Relaxed crystal structures

RbVBr3 (C2221), relaxed in r2SCAN+rVV10:
{"group": "C222_1", "cell": {"a": 7.389, "b": 12.806, "c": 12.295}, "sites": [["Rb", "4a", 0.0245, 0, 0], ["Rb", "4b", 0, 0.3405, 0.25], ["V", "8c", -0.017, 0.3321, 0.624], ["Br", "4a", 0.5414, 0, 0], ["Br", "8c", 0.2075, 0.249, 0.483], ["Br", "4b", 0, 0.8324, 0.25], ["Br", "8c", 0.2462, 0.4131, 0.7368]]}

VTcBr6 (R3), relaxed in r2SCAN+rVV10:
{"group": "R3", "cell": {"a": 6.329, "c": 18.496}, "sites": [["V", "3a", 0, 0, 0.1667], ["Tc", "3a", 0, 0, 0.8338], ["Br", "9b", 0.0082, 0.3456, 0.4203], ["Br", "9b", 0.0067, 0.6602, 0.5805]]}

VMoBr6 (P-6), relaxed in r2SCAN+rVV10:
{"group": "P-6", "cell": {"a": 6.433, "c": 11.709}, "sites": [["Mo", "2h", "1/3", "2/3", 0.1246], ["V", "2i", "2/3", "1/3", 0.3718], ["Br", "6l", 0.3311, -0.0001, 0.25], ["Br", "3j", 0.3268, 0.3356, 0], ["Br", "3k", 0.9754, 0.6493, 0.5]]}

NaVBr3 (R32), relaxed in r2SCAN+rVV10:
{"group": "R32", "cell": {"a": 6.948, "c": 37.509}, "sites": [["V", "6c", 0, 0, 0.0421], ["V", "6c", 0, 0, 0.1293], ["Na", "6c", 0, 0, 0.2911], ["Na", "6c", 0, 0, 0.4538], ["Br", "9d", 0.3033, 0, 0], ["Br", "18f", 0.7062, 1.0072, 0.0849], ["Br", "9e", 0.3426, 0, 0.5]]}

LiVBr3 (R32), relaxed in r2SCAN+rVV10:
{"group": "R32", "cell": {"a": 6.601, "c": 37.001}, "sites": [["V", "6c", 0, 0, 0.0417], ["V", "6c", 0, 0, 0.1265], ["Li", "6c", 0, 0, 0.2138], ["Li", "6c", 0, 0, 0.3744], ["Br", "9d", 0.3219, 0, 0], ["Br", "18f", 0.6765, 0.9913, 0.0836], ["Br", "9e", 0.3405, 0, 0.5]]}

VBr2 (Pnn2), relaxed in r2SCAN+rVV10:
{"group": "Pnn2", "cell": {"a": 6.435, "b": 6.146, "c": 11.148}, "sites": [["V", "2a", 0, 0, -0.0058], ["V", "2b", 0, 0.5, 0], ["V", "2a", 0, 0, 0.331], ["Br", "4c", 0.3305, 0.2565, 1], ["Br", "4c", 0.8303, 0.2405, 0.1607], ["Br", "4c", 0.8386, 0.2553, 0.8308]]}

MnV2Br6 (Pnn2), relaxed in r2SCAN+rVV10:
{"group": "Pnn2", "cell": {"a": 6.526, "b": 6.163, "c": 11.305}, "sites": [["V", "2a", 0, 0, -0.0058], ["V", "2b", 0, 0.5, 0.0006], ["Mn", "2a", 0, 0, 0.332], ["Br", "4c", 0.3255, 0.2553, 0.9995], ["Br", "4c", 0.8343, 0.2412, 0.1587], ["Br", "4c", 0.8404, 0.255, 0.8338]]}

Ti2VBr6 (Pnn2), relaxed in r2SCAN+rVV10:
{"group": "Pnn2", "cell": {"a": 6.52, "b": 6.191, "c": 11.317}, "sites": [["Ti", "2a", 0, 0, -0.0058], ["Ti", "2b", 0, 0.5, 0.0011], ["V", "2a", 0, 0, 0.3314], ["Br", "4c", 0.3342, 0.2575, 0.9981], ["Br", "4c", 0.8309, 0.2378, 0.1635], ["Br", "4c", 0.8323, 0.2547, 0.8304]]}

VBrCl (Pc), relaxed in r2SCAN+rVV10:
{"group": "Pn", "cell": {"a": 6.271, "b": 5.997, "c": 10.861, "beta": 90.01}, "sites": [["V", "2a", 0, 0.7554, 0.9942], ["V", "2a", -0.0018, 0.2441, 0.001], ["V", "2a", -0.0007, 0.7655, 0.3316], ["Cl", "2a", 0.3191, 0.0075, 0.9956], ["Cl", "2a", 0.842, 0.9889, 0.1583], ["Cl", "2a", 0.8358, 0.0064, 0.839], ["Br", "2a", 0.6626, 0.4938, 0.0024], ["Br", "2a", 0.1748, 0.5097, 0.1631], ["Br", "2a", 0.16, 0.4928, 0.8272]]}
